Relaxed crystal structures

NdHg3 (Pm-3m), relaxed in PBE:
{"group": "Pm-3m", "cell": {"a": 4.708}, "sites": [["Nd", "1a", 0, 0, 0], ["Hg", "3c", 0, 0.5, 0.5]]}

Sc3Sb (Pm-3m), relaxed in PBE:
{"group": "Pm-3m", "cell": {"a": 4.497}, "sites": [["Sb", "1a", 0, 0, 0], ["Sc", "3c", 0, 0.5, 0.5]]}

SrCl3 (R-3m), relaxed in PBE:
{"group": "R-3m", "cell": {"a": 6.251, "c": 8.881}, "sites": [["Sr", "3a", 0, 0, 0], ["Cl", "9e", 0.5, 0, 0]]}

LaCl3 (Pm-3m), relaxed in PBE:
{"group": "Pm-3m", "cell": {"a": 4.499}, "sites": [["La", "1a", 0, 0, 0], ["Cl", "3c", 0, 0.5, 0.5]]}

Tm3Pt (Pm-3m), relaxed in PBE:
{"group": "Pm-3m", "cell": {"a": 4.57}, "sites": [["Pt", "1a", 0, 0, 0], ["Tm", "3c", 0, 0.5, 0.5]]}

LaSe3 (Pm-3m), relaxed in PBE:
{"group": "Pm-3m", "cell": {"a": 4.558}, "sites": [["La", "1a", 0, 0, 0], ["Se", "3c", 0, 0.5, 0.5]]}
